Relaxed structures from a DFT study of Ga on Hf's site in HfZrO4 (P-1)

They can include metastable forms and reference structures, such as a clean host or a free molecule. Learned potentials proposed many of the starting structures, and made any amorphous part.

A periodic cell (GaHf11O48Zr12, charge -1), relaxed in r2SCAN:
72
Lattice="-6.0065 5.1987 -5.2178 -6.0416 -5.2094 -5.2139 -3.3502 0.0228 10.493" pbc="T T T"
O -8.557 -0.888 -7.031
Zr -10.278 0.254 -6.724
Hf -7.348 -2.378 -6.294
Hf -7.337 2.823 -6.29
O -9.047 1.734 -5.989
O -10.941 -1.279 -5.315
O -6.251 1.286 -5.093
O -6.212 -3.86 -5.038
O -11.358 1.296 -5.025
O -8.141 -1.722 -4.429
O -8.082 3.491 -4.408
Hf -9.84 -2.822 -4.119
Hf -9.773 2.385 -4.095
Zr -6.883 -0.278 -3.698
Zr -12.05 -0.218 -3.667
O -8.612 0.876 -3.39
O -5.338 -1.505 -2.771
O -10.462 -1.359 -2.701
O -5.324 3.803 -2.715
O -5.818 1.308 -2.474
O -10.925 1.352 -2.444
O -5.98 -4.01 -2.3
O -12.769 -0.87 -1.754
O -7.622 -0.903 -1.783
O -2.508 -0.889 -1.802
O -7.669 4.278 -1.785
Zr -9.349 0.217 -1.484
Zr -4.23 0.203 -1.51
Zr -14.484 0.267 -1.433
Hf -6.462 -2.433 -1.078
Hf -6.456 2.816 -1.076
O -8.222 -3.458 -0.754
O -8.163 1.722 -0.76
O -3.029 1.712 -0.79
O -10.047 -1.267 -0.082
O -4.903 -1.28 -0.113
O -5.36 1.28 0.133
O -10.491 1.296 0.163
O -12.374 -1.716 0.842
O -7.234 -1.732 0.829
O -7.208 3.477 0.826
Hf -8.957 -2.797 1.137
Hf -8.929 2.399 1.131
Zr -6.035 -0.228 1.531
Zr -0.847 -0.166 1.542
Zr -11.231 -0.171 1.565
O -7.772 -4.307 1.836
O -7.751 0.896 1.824
O -2.622 0.896 1.815
O -12.967 0.944 1.86
O -9.601 -1.324 2.524
O -4.446 -1.347 2.506
O -9.552 3.863 2.542
O -10.069 -3.827 2.81
O -10.066 1.379 2.78
O -4.934 1.366 2.754
O -6.751 -0.863 3.445
Zr -8.483 0.24 3.742
Zr -3.341 0.233 3.725
Hf -5.565 -2.369 4.161
Hf -5.561 2.83 4.168
O -7.264 -3.44 4.438
O -7.283 1.755 4.46
O -3.994 -1.264 5.134
O -9.145 -1.228 5.127
O -9.115 3.969 5.159
O -4.489 1.296 5.388
O -6.309 -1.699 6.04
Ga -7.948 -2.728 6.244
Hf -8.041 2.395 6.363
Zr -5.139 -0.222 6.779
O -6.863 0.899 7.07

A periodic cell (GaHf11O48Zr12, charge +1), relaxed in r2SCAN:
72
Lattice="-6.0065 5.1987 -5.2178 -6.0416 -5.2094 -5.2139 -3.3502 0.0228 10.493" pbc="T T T"
O -10.603 1.147 -8.435
O -8.525 -0.834 -7.125
Zr -10.218 0.11 -6.548
Hf -7.371 -2.436 -6.304
Hf -7.342 2.804 -6.311
O -9.043 1.692 -6.021
O -10.937 -1.321 -5.267
O -6.379 -3.893 -5.142
O -6.226 1.297 -5.103
O -11.349 1.265 -5.027
O -8.166 -1.677 -4.475
O -8.089 3.472 -4.437
Hf -9.824 -2.839 -4.103
Hf -9.8 2.394 -4.1
Zr -6.915 -0.23 -3.707
Zr -12.055 -0.232 -3.63
O -8.633 0.893 -3.394
O -5.38 -1.45 -2.773
O -10.457 -1.363 -2.683
O -5.288 3.805 -2.683
O -5.817 1.316 -2.486
O -5.837 -4.025 -2.367
O -10.938 1.361 -2.43
O -7.642 -0.89 -1.794
O -2.496 -0.876 -1.796
O -7.624 4.278 -1.831
O -12.772 -0.884 -1.743
Zr -9.355 0.231 -1.496
Zr -4.223 0.209 -1.526
Zr -14.5 0.261 -1.409
Hf -6.46 2.794 -1.077
Hf -6.449 -2.326 -1.05
O -8.087 -3.527 -0.765
O -8.169 1.725 -0.764
O -3.074 1.76 -0.826
O -9.974 -1.304 -0.081
O -4.879 -1.278 -0.11
O -5.355 1.269 0.14
O -10.492 1.247 0.174
O -7.212 -1.701 0.8
O -12.352 -1.63 0.841
O -7.223 3.502 0.811
Hf -8.886 -2.86 1.106
Hf -8.916 2.414 1.121
Zr -10.969 -0.303 1.533
Zr -6.01 -0.207 1.549
Zr -0.859 -0.239 1.468
O -7.739 0.91 1.85
O -2.579 0.901 1.812
O -7.721 -4.279 1.909
O -9.526 -1.372 2.509
O -4.435 -1.345 2.512
O -9.546 3.849 2.548
O -10.063 -3.841 2.758
O -10.082 1.34 2.761
O -4.907 1.353 2.759
O -6.757 -0.896 3.461
Zr -3.307 0.208 3.713
Zr -8.437 0.278 3.753
Hf -5.57 -2.386 4.187
Hf -5.538 2.83 4.167
O -7.237 1.751 4.484
O -7.275 -3.487 4.592
O -4 -1.29 5.13
O -9.151 -1.225 5.112
O -9.102 3.945 5.165
O -4.421 1.284 5.358
Ga -8.035 -2.455 6.111
O -6.292 -1.733 6.09
Hf -8.013 2.412 6.374
Zr -5.115 -0.213 6.78
O -6.841 0.906 7.061

A periodic cell (GaHf11O48Zr12, charge -3), relaxed in r2SCAN:
72
Lattice="-6.0065 5.1987 -5.2178 -6.0416 -5.2094 -5.2139 -3.3502 0.0228 10.493" pbc="T T T"
O -8.523 -0.91 -6.992
Zr -10.242 0.238 -6.754
Hf -7.336 -2.409 -6.289
Hf -7.32 2.84 -6.284
O -9.036 1.753 -6.001
O -6.469 -4.06 -5.276
O -10.937 -1.271 -5.319
O -6.248 1.324 -5.083
O -11.34 1.302 -5.025
O -8.125 -1.767 -4.381
O -8.052 3.482 -4.396
Hf -9.831 -2.825 -4.138
Hf -9.769 2.395 -4.1
Zr -6.891 -0.262 -3.688
Zr -12.044 -0.215 -3.679
O -8.61 0.876 -3.399
O -10.472 -1.364 -2.719
O -5.296 3.839 -2.719
O -5.436 -1.226 -2.531
O -10.917 1.341 -2.466
O -5.826 1.396 -2.49
O -5.972 -3.987 -2.292
O -12.771 -0.888 -1.771
O -7.739 -0.947 -1.784
O -2.494 -0.866 -1.79
O -7.645 4.285 -1.798
Zr -9.363 0.211 -1.488
Zr -4.255 0.198 -1.509
Zr -14.51 0.273 -1.468
Hf -6.447 -2.394 -1.067
Hf -6.447 2.832 -1.083
O -8.213 -3.453 -0.786
O -8.152 1.723 -0.781
O -3.098 1.792 -0.833
O -10.042 -1.293 -0.103
O -4.856 -1.283 -0.03
O -5.383 1.265 0.13
O -10.47 1.28 0.151
O -7.217 -1.74 0.834
O -7.182 3.45 0.835
O -12.318 -1.789 0.857
Hf -8.958 -2.808 1.096
Hf -8.924 2.401 1.108
Zr -6.026 -0.223 1.549
Zr -0.818 -0.142 1.502
Zr -11.178 -0.213 1.583
O -7.794 -4.354 1.764
O -7.758 0.879 1.804
O -2.637 0.864 1.784
O -12.876 0.758 1.873
O -4.44 -1.359 2.535
O -9.544 -1.34 2.506
O -9.542 3.859 2.544
O -10.072 -3.797 2.696
O -4.935 1.359 2.735
O -10.061 1.384 2.779
O -6.741 -0.849 3.463
Zr -8.5 0.24 3.749
Zr -3.321 0.226 3.712
Hf -5.575 -2.381 4.173
Hf -5.57 2.823 4.154
O -7.249 -3.478 4.308
O -7.284 1.751 4.444
O -3.874 -1.26 5.118
O -9.281 -1.128 5.079
O -9.047 3.926 5.167
O -4.49 1.274 5.331
O -6.134 -1.73 6.025
Ga -7.896 -2.747 6.336
Hf -8.031 2.406 6.367
Zr -5.116 -0.21 6.766
O -6.889 0.849 7.041

A periodic cell (GaHf11O48Zr12, charge -2, atomic moments summing to 0.8 μB), relaxed in r2SCAN:
72
Lattice="-6.0065 5.1987 -5.2178 -6.0416 -5.2094 -5.2139 -3.3502 0.0228 10.493" pbc="T T T"
O -8.539 -0.88 -7.006
Zr -10.268 0.245 -6.731
Hf -7.341 -2.396 -6.278
Hf -7.328 2.829 -6.286
O -9.047 1.75 -5.996
O -10.938 -1.279 -5.31
O -6.272 -3.915 -5.101
O -6.239 1.279 -5.089
O -11.356 1.29 -5.029
O -8.127 -1.749 -4.404
O -8.065 3.474 -4.396
Hf -9.834 -2.828 -4.127
Hf -9.769 2.383 -4.097
Zr -6.871 -0.271 -3.687
Zr -12.049 -0.221 -3.662
O -8.621 0.864 -3.394
O -10.463 -1.365 -2.703
O -5.343 -1.422 -2.709
O -5.307 3.817 -2.707
O -5.824 1.346 -2.483
O -10.929 1.346 -2.447
O -5.96 -3.979 -2.326
O -12.767 -0.88 -1.752
O -7.647 -0.911 -1.774
O -2.489 -0.869 -1.782
O -7.652 4.286 -1.78
Zr -9.351 0.211 -1.485
Zr -4.246 0.188 -1.519
Zr -14.502 0.267 -1.439
Hf -6.448 -2.42 -1.075
Hf -6.448 2.819 -1.074
O -8.212 -3.457 -0.766
O -8.159 1.724 -0.763
O -3.059 1.743 -0.809
O -10.041 -1.278 -0.084
O -4.886 -1.289 -0.083
O -5.373 1.269 0.134
O -10.48 1.29 0.162
O -7.226 -1.74 0.835
O -7.2 3.464 0.834
O -12.348 -1.751 0.859
Hf -8.958 -2.801 1.129
Hf -8.925 2.391 1.133
Zr -6.028 -0.231 1.542
Zr -0.83 -0.165 1.527
Zr -11.213 -0.184 1.582
O -7.779 -4.32 1.822
O -7.756 0.88 1.826
O -2.627 0.874 1.8
O -12.943 0.9 1.859
O -4.438 -1.357 2.519
O -9.579 -1.335 2.532
O -9.545 3.856 2.545
O -4.932 1.36 2.749
O -10.081 -3.819 2.766
O -10.066 1.379 2.784
O -6.739 -0.867 3.46
Zr -3.331 0.229 3.72
Zr -8.493 0.223 3.756
Hf -5.561 -2.378 4.174
Hf -5.566 2.823 4.168
O -7.261 -3.454 4.425
O -7.28 1.748 4.458
O -3.962 -1.264 5.134
O -9.145 -1.241 5.15
O -9.075 3.934 5.174
O -4.485 1.288 5.368
O -6.253 -1.719 6.052
Ga -7.924 -2.729 6.26
Hf -8.035 2.399 6.37
Zr -5.123 -0.214 6.783
O -6.877 0.867 7.056

A periodic cell (GaHf11O48Zr12, charge +1), relaxed in r2SCAN:
72
Lattice="-6.0065 5.1987 -5.2178 -6.0416 -5.2094 -5.2139 -3.3502 0.0228 10.493" pbc="T T T"
O -8.574 -0.9 -7.052
Zr -10.29 0.229 -6.739
Hf -7.334 -2.37 -6.321
Hf -7.389 2.785 -6.299
O -9.069 1.711 -6.001
O -10.925 -1.293 -5.325
O -6 -3.856 -5.094
O -6.279 1.29 -5.104
O -11.364 1.27 -5.037
O -8.132 -1.719 -4.47
O -8.137 3.543 -4.455
Hf -9.81 -2.836 -4.139
Hf -9.781 2.391 -4.114
Ga -4.708 -2.735 -4.006
Zr -11.945 -0.258 -3.67
Zr -6.903 -0.263 -3.717
O -8.595 0.899 -3.385
O -10.466 -1.351 -2.715
O -5.344 -1.441 -2.727
O -5.341 3.828 -2.724
O -5.817 1.323 -2.467
O -10.889 1.353 -2.47
O -5.934 -3.929 -2.367
O -2.551 -0.954 -1.9
O -7.677 -0.969 -1.822
O -12.799 -0.83 -1.757
O -7.677 4.266 -1.832
Zr -9.332 0.227 -1.487
Zr -4.243 0.195 -1.507
Zr -14.626 0.107 -1.447
Hf -6.459 2.827 -1.079
Hf -6.485 -2.418 -1.03
O -2.962 1.642 -0.776
O -8.149 1.719 -0.741
O -8.139 -3.605 -0.561
O -10.061 -1.276 -0.087
O -4.933 -1.285 -0.104
O -10.528 1.305 0.114
O -5.346 1.299 0.127
O -12.389 -1.722 0.842
O -7.303 -1.646 0.81
O -7.264 3.605 0.809
Hf -9.051 -2.705 1.119
Hf -8.941 2.397 1.105
Zr -11.256 -0.151 1.548
Zr -6.056 -0.185 1.523
Zr -0.864 -0.173 1.545
O -12.98 0.938 1.798
O -7.749 0.956 1.835
O -2.561 0.964 1.882
O -7.536 -3.986 2.097
O -9.623 -1.291 2.531
O -4.449 -1.339 2.501
O -9.561 3.898 2.508
O -10.072 -3.864 2.734
O -4.908 1.382 2.748
O -10.088 1.396 2.751
O -6.717 -0.783 3.448
O -7.424 -3.366 3.459
Zr -8.495 0.25 3.747
Zr -3.343 0.248 3.733
Hf -5.532 -2.328 4.063
Hf -5.604 2.822 4.165
O -7.32 1.787 4.453
O -4.052 -1.261 5.114
O -9.159 -1.22 5.125
O -9.17 3.933 5.169
O -4.52 1.302 5.364
O -6.448 -1.842 5.884
Hf -8.059 2.393 6.36
Zr -5.244 -0.268 6.706
O -6.904 0.859 7.033

A periodic cell (GaHf23O96Zr24, charge -1), relaxed in r2SCAN:
144
Lattice="4.2063 -10.4216 -5.2528 -4.2767 -10.3946 5.2606 -6.9153 -0.0147 -10.4522" pbc="T T T"
Zr -3.565 -10.605 -14.161
O -2.651 -9.234 -12.795
O -4.373 -11.354 -12.267
O -4.287 -6.115 -12.264
Zr -0.955 -10.167 -12
Hf -3.163 -12.814 -11.556
Hf -3.135 -7.657 -11.57
O -4.89 -8.687 -11.253
O -4.871 -13.908 -11.249
O -6.732 -16.876 -10.584
O -6.728 -11.706 -10.56
O -1.6 -11.7 -10.581
O -6.705 -6.499 -10.57
O -6.684 -1.272 -10.562
O -2.032 -9.135 -10.3
O -3.914 -17.348 -9.681
O -3.895 -6.967 -9.651
O -3.916 -12.166 -9.648
Ga -5.537 -18.369 -9.475
Hf -5.633 -13.249 -9.361
Hf -5.614 -8.04 -9.365
Hf -0.47 -8.038 -9.371
Hf -5.604 -2.829 -9.364
Zr -2.741 -15.866 -8.952
Zr -2.703 -5.452 -8.954
Zr -7.825 -15.9 -8.927
Zr -2.713 -10.651 -8.939
Zr -7.852 -10.647 -8.918
Zr -7.829 -5.437 -8.932
O -4.463 -14.757 -8.652
O -4.443 -9.553 -8.652
O 0.701 -9.542 -8.659
O -4.426 -4.339 -8.663
O -6.278 -17.123 -7.994
O -1.13 -11.779 -7.964
O -6.24 -6.57 -7.957
O -1.115 -6.572 -7.971
O -6.266 -11.794 -7.945
O -6.231 -1.391 -7.946
O -6.762 -14.3 -7.706
O -1.633 -14.265 -7.73
O -6.744 -9.069 -7.715
O -1.608 -9.068 -7.71
O -6.736 -3.867 -7.716
O -3.447 -16.504 -7.023
O -8.564 -11.291 -6.997
O -3.439 -11.302 -7.017
O 1.695 -11.309 -7.047
O -8.546 -6.081 -7.025
O -3.417 -6.089 -7.024
Zr -5.184 -15.429 -6.743
Zr -5.17 -10.199 -6.731
Zr -0.025 -10.197 -6.747
Zr -5.149 -4.987 -6.741
Hf -2.286 -18.01 -6.31
Hf -7.398 -12.811 -6.298
Hf -2.274 -12.817 -6.311
Hf -7.376 -7.59 -6.307
Hf -2.252 -7.602 -6.315
O -3.995 -19.085 -6
O -9.119 -13.882 -6.009
O -3.997 -13.898 -6.024
O -9.077 -8.657 -6.032
O -3.967 -8.683 -6.025
O 1.182 -8.696 -6.031
O -3.955 -3.465 -6.036
O -0.683 -6.495 -5.352
O -5.85 -16.904 -5.334
O -0.712 -16.899 -5.346
O -5.846 -11.69 -5.328
O -0.705 -11.697 -5.346
O -5.797 -6.487 -5.334
O -6.315 -14.343 -5.094
O -1.172 -14.339 -5.113
O -6.29 -9.127 -5.095
O -1.157 -9.138 -5.11
O -6.271 -3.933 -5.099
O -1.143 -3.933 -5.12
O -3.034 -17.346 -4.414
O -3.032 -12.155 -4.417
O -8.167 -12.144 -4.404
O 2.121 -12.141 -4.443
O -3.001 -6.951 -4.415
O 2.12 -6.949 -4.443
O -2.991 -1.732 -4.431
Hf -4.758 -13.221 -4.124
Hf 0.414 -13.219 -4.15
Hf -4.725 -8.024 -4.126
Hf 0.413 -8.035 -4.145
Hf -4.709 -2.814 -4.134
Zr -1.838 -15.838 -3.698
Zr -7.034 -10.589 -3.689
Zr -1.83 -10.642 -3.705
Zr -1.803 -5.43 -3.71
O 1.565 -14.742 -3.452
O -3.572 -14.732 -3.416
O -8.767 -9.468 -3.401
O -3.557 -9.535 -3.419
O 1.573 -9.542 -3.436
O -3.535 -4.328 -3.428
O -0.255 -16.98 -2.736
O -0.253 -11.772 -2.732
O -5.397 -11.749 -2.719
O -5.35 -6.56 -2.715
O -0.223 -6.572 -2.735
O -0.753 -19.473 -2.461
O -0.738 -14.261 -2.493
O -5.878 -14.248 -2.474
O -0.737 -9.063 -2.494
O -5.867 -9.046 -2.473
O -0.701 -3.86 -2.497
O -2.558 -16.495 -1.782
O -7.703 -11.269 -1.788
O -2.555 -11.291 -1.786
O -2.528 -6.081 -1.79
Zr -4.288 -15.39 -1.5
Zr 0.843 -15.394 -1.518
Zr -4.286 -10.19 -1.504
Zr 0.858 -10.199 -1.522
Zr -4.258 -4.977 -1.503
Zr 0.896 -4.994 -1.537
Hf -1.362 -18.003 -1.05
Hf -6.519 -12.775 -1.073
Hf -1.376 -12.805 -1.076
Hf -1.36 -7.599 -1.083
Hf -1.332 -2.382 -1.075
O -3.097 -13.874 -0.788
O -3.085 -8.67 -0.794
O -3.057 -3.461 -0.799
O -4.942 -11.686 -0.093
O -0.288 -14.33 0.128
O -0.284 -9.134 0.125
O -0.244 -3.921 0.113
O -0.237 -19.472 0.191
O -5.398 -9.125 0.153
O -2.132 -12.146 0.822
O -2.111 -6.944 0.814
Hf -3.842 -13.234 1.119
Hf -3.826 -8.019 1.114
Zr -6.056 -10.629 1.56
O -2.664 -14.745 1.814
O -2.663 -9.53 1.819
O -4.479 -11.764 2.529
Zr -3.361 -10.146 3.776

A periodic cell (GaHf23O96Zr24, charge +1), relaxed in r2SCAN:
144
Lattice="4.2063 -10.4216 -5.2528 -4.2767 -10.3946 5.2606 -6.9153 -0.0147 -10.4522" pbc="T T T"
Zr -3.562 -10.625 -14.148
O -2.579 -9.16 -12.874
O -4.333 -11.33 -12.275
O -4.29 -6.104 -12.272
Zr -0.942 -10.202 -11.998
Hf -3.15 -12.822 -11.556
Hf -3.135 -7.634 -11.562
O -4.871 -13.888 -11.257
O -4.862 -8.692 -11.26
O -6.763 -16.831 -10.596
O -6.697 -11.709 -10.552
O -1.59 -11.714 -10.584
O -6.711 -6.517 -10.573
O -6.722 -1.312 -10.533
O -6.906 -19.476 -10.309
O -2.028 -9.142 -10.322
O -3.882 -6.959 -9.659
O -3.896 -12.177 -9.649
Hf -5.6 -13.264 -9.371
Hf -5.577 -8.047 -9.378
Hf -0.476 -8.033 -9.376
Hf -5.59 -2.85 -9.351
Ga -5.607 -18.39 -9.203
Zr -2.791 -15.926 -8.997
Zr -7.835 -15.864 -8.94
Zr -7.722 -10.686 -8.91
Zr -2.691 -10.659 -8.94
Zr -7.842 -5.423 -8.938
Zr -2.684 -5.45 -8.945
O -4.476 -14.809 -8.689
O -4.414 -9.56 -8.658
O 0.712 -9.519 -8.652
O -4.414 -4.347 -8.655
O -6.281 -17.069 -7.968
O -1.111 -11.798 -7.958
O -6.235 -6.581 -7.965
O -1.104 -6.571 -7.964
O -6.255 -11.8 -7.946
O -6.22 -1.383 -7.948
O -6.742 -14.29 -7.698
O -1.659 -14.306 -7.748
O -6.678 -9.081 -7.724
O -1.594 -9.074 -7.713
O -6.717 -3.86 -7.722
O -3.497 -16.572 -7.105
O 1.71 -11.32 -7.057
O -8.561 -11.26 -6.98
O -3.428 -11.325 -7.032
O -9.21 -8.598 -7.031
O -3.424 -6.113 -7.036
O -8.506 -6.024 -7.015
Zr -5.18 -15.417 -6.737
Zr -5.124 -10.207 -6.723
Zr -0.012 -10.192 -6.734
Zr -5.132 -4.982 -6.744
Hf -7.318 -7.568 -6.397
Hf -2.309 -18.031 -6.33
Hf -7.397 -12.825 -6.274
Hf -2.261 -12.829 -6.321
Hf -2.237 -7.601 -6.316
O -3.998 -19.107 -6.01
O -9.12 -13.876 -6.001
O -3.978 -13.924 -6.021
O -3.944 -8.709 -6.002
O 1.248 -8.731 -6.009
O -3.949 -3.482 -6.025
O -5.84 -6.506 -5.356
O -5.842 -16.893 -5.332
O -5.834 -11.694 -5.328
O -0.698 -11.703 -5.343
O -0.673 -6.5 -5.345
O -1.182 -14.353 -5.121
O -6.31 -14.331 -5.086
O -6.311 -9.126 -5.124
O -1.129 -9.134 -5.109
O -6.276 -3.959 -5.103
O -1.127 -3.934 -5.113
O -8.239 -7.079 -4.58
O -3.051 -17.316 -4.452
O -8.16 -12.154 -4.399
O -3.038 -12.13 -4.441
O 2.1 -12.147 -4.434
O 2.144 -6.954 -4.446
O -3.023 -6.924 -4.447
O -3.005 -1.733 -4.433
Hf -4.75 -13.211 -4.118
Hf 0.391 -13.225 -4.138
Hf -4.717 -8.035 -4.13
Hf 0.432 -8.033 -4.143
Hf -4.718 -2.836 -4.127
Zr -1.868 -15.817 -3.697
Zr -7.002 -10.604 -3.692
Zr -1.822 -10.641 -3.704
Zr -1.803 -5.445 -3.708
O -3.562 -14.703 -3.383
O 1.562 -14.727 -3.444
O -8.737 -9.501 -3.443
O -3.514 -9.48 -3.365
O 1.614 -9.529 -3.43
O -3.519 -4.317 -3.405
O -0.276 -16.946 -2.742
O -5.379 -11.757 -2.709
O -0.241 -11.757 -2.723
O -5.38 -6.574 -2.741
O -0.215 -6.558 -2.735
O -5.875 -14.255 -2.464
O -0.747 -14.24 -2.487
O -5.852 -9.064 -2.481
O -0.711 -9.055 -2.487
O -0.702 -3.846 -2.499
O -2.568 -16.512 -1.786
O -7.692 -11.28 -1.792
O -2.569 -11.325 -1.82
O -2.569 -6.159 -1.823
Zr -4.285 -15.382 -1.482
Zr 0.848 -15.377 -1.514
Zr -4.273 -10.201 -1.491
Zr 0.871 -10.191 -1.529
Zr -4.276 -4.994 -1.528
Zr 0.895 -4.994 -1.535
Hf -1.334 -17.981 -1.063
Hf -6.518 -12.783 -1.064
Hf -1.366 -12.784 -1.074
Hf -1.353 -7.604 -1.064
Hf -1.383 -2.427 -1.057
O -3.068 -3.499 -0.785
O -3.066 -13.877 -0.748
O -2.999 -8.802 -0.623
O -4.95 -11.683 -0.082
O -4.918 -6.503 -0.104
O -0.287 -14.29 0.136
O -0.253 -9.153 0.136
O -5.405 -9.112 0.14
O -0.243 -3.931 0.114
O -2.167 -12.013 0.824
O -2.154 -6.881 0.785
Hf -3.835 -13.229 1.113
Hf -3.89 -7.926 1.089
Zr -6.09 -10.623 1.543
O -2.649 -14.708 1.824
O -2.402 -9.216 2.085
O -4.448 -11.735 2.536
O -4.913 -9.069 2.746
Zr -3.465 -10.318 3.777

A periodic cell (GaHf23O96Zr24, charge -3), relaxed in r2SCAN:
144
Lattice="4.2063 -10.4216 -5.2528 -4.2767 -10.3946 5.2606 -6.9153 -0.0147 -10.4522" pbc="T T T"
Zr -3.54 -10.579 -14.191
O -2.648 -9.218 -12.773
O -4.37 -11.347 -12.269
O -4.433 -6.179 -12.275
Zr -0.924 -10.19 -12.019
Hf -3.163 -12.802 -11.561
Hf -3.129 -7.616 -11.554
O -4.877 -13.884 -11.25
O -4.887 -8.686 -11.243
O -6.724 -11.674 -10.555
O -1.583 -11.706 -10.58
O -6.72 -6.496 -10.554
O -6.622 -1.327 -10.554
O -2.018 -9.13 -10.289
O -3.893 -6.953 -9.651
O -3.9 -12.15 -9.648
Ga -5.475 -18.395 -9.371
Hf -5.614 -8.035 -9.365
Hf -0.465 -8.033 -9.368
Hf -5.59 -2.83 -9.363
Hf -5.627 -13.228 -9.348
Zr -2.717 -15.847 -8.952
Zr -7.853 -15.871 -8.911
Zr -7.855 -10.632 -8.917
Zr -2.695 -10.636 -8.945
Zr -2.682 -5.451 -8.94
Zr -7.836 -5.437 -8.915
O -4.473 -14.761 -8.662
O 0.695 -9.563 -8.683
O -4.417 -9.531 -8.655
O -4.42 -4.36 -8.661
O -1.117 -11.768 -7.97
O -6.24 -11.744 -7.951
O -6.247 -6.569 -7.955
O -1.096 -6.578 -7.944
O -6.221 -1.396 -7.939
O -6.399 -16.825 -7.75
O -6.774 -14.207 -7.717
O -1.611 -14.244 -7.722
O -6.718 -9.067 -7.734
O -1.6 -9.061 -7.707
O -6.733 -3.866 -7.711
O -3.443 -16.48 -7.015
O -8.571 -11.313 -7.016
O -3.414 -11.279 -7.015
O 1.706 -11.285 -7.042
O -8.552 -6.062 -6.997
O -3.392 -6.088 -7.02
Zr -5.212 -15.42 -6.737
Zr -5.159 -10.192 -6.738
Zr -0.018 -10.187 -6.749
Zr -5.137 -4.989 -6.738
Hf -2.294 -18.002 -6.333
Hf -7.4 -12.792 -6.297
Hf -2.266 -12.802 -6.31
Hf -7.39 -7.599 -6.303
Hf -2.235 -7.602 -6.303
O -9.058 -8.7 -6.16
O 1.105 -8.632 -6.074
O -3.999 -19.073 -6.019
O -9.11 -13.899 -6.003
O -3.98 -13.854 -6.03
O -3.945 -8.679 -6.029
O -3.934 -3.481 -6.022
O -0.718 -16.893 -5.363
O -5.69 -6.474 -5.361
O -5.812 -16.909 -5.259
O -5.814 -11.707 -5.34
O -0.69 -11.686 -5.342
O -0.681 -6.478 -5.337
O -6.299 -14.357 -5.096
O -1.16 -14.331 -5.11
O -6.265 -9.142 -5.118
O -1.168 -9.139 -5.099
O -6.268 -3.92 -5.101
O -1.126 -3.935 -5.108
O -3.016 -17.359 -4.419
O -8.114 -12.209 -4.378
O -3.007 -12.153 -4.404
O 2.134 -12.133 -4.44
O -7.926 -6.96 -4.429
O -2.982 -6.96 -4.398
O 2.102 -6.958 -4.436
O -2.964 -1.764 -4.399
Hf -4.739 -13.225 -4.139
Hf 0.424 -13.208 -4.15
Hf -4.73 -8.013 -4.143
Hf 0.414 -8.026 -4.144
Hf -4.7 -2.809 -4.133
Zr -1.831 -15.842 -3.705
Zr -6.97 -10.631 -3.667
Zr -1.82 -10.63 -3.698
Zr -1.805 -5.427 -3.701
O 1.56 -14.735 -3.459
O 1.565 -9.547 -3.451
O -3.567 -14.734 -3.428
O -8.668 -9.678 -3.37
O -3.554 -9.538 -3.431
O -3.537 -4.334 -3.426
O -0.252 -16.962 -2.766
O -5.337 -11.777 -2.701
O -0.243 -11.77 -2.728
O -0.248 -6.57 -2.731
O -5.334 -6.55 -2.712
O -0.772 -19.432 -2.578
O -5.87 -14.262 -2.474
O -0.749 -14.248 -2.491
O -0.732 -9.055 -2.488
O -5.854 -9.041 -2.493
O -0.716 -3.842 -2.493
O -2.584 -16.494 -1.814
O -2.538 -11.27 -1.773
O -2.522 -6.06 -1.77
O -7.638 -11.304 -1.716
Zr -4.275 -15.393 -1.501
Zr 0.822 -15.375 -1.51
Zr -4.28 -10.182 -1.513
Zr 0.877 -10.187 -1.526
Zr -4.252 -4.964 -1.498
Zr 0.874 -4.99 -1.522
Hf -1.37 -18.007 -1.062
Hf -6.488 -12.799 -1.053
Hf -1.365 -12.792 -1.067
Hf -1.359 -7.593 -1.077
Hf -1.318 -2.36 -1.065
O -3.092 -13.864 -0.791
O -3.092 -8.646 -0.822
O -3.051 -3.438 -0.802
O 0.012 -16.734 -0.194
O -0.524 -19.671 -0.06
O -4.926 -11.68 -0.085
O -0.287 -14.259 0.146
O -5.41 -9.128 0.101
O -0.288 -9.117 0.124
O -0.253 -3.927 0.126
O -2.129 -12.143 0.821
O -2.115 -6.944 0.825
Hf -3.84 -13.218 1.121
Hf -3.844 -8.015 1.09
Zr -6.051 -10.617 1.546
O -2.682 -14.727 1.819
O -2.692 -9.558 1.754
O -4.484 -11.756 2.528
Zr -3.399 -10.134 3.74
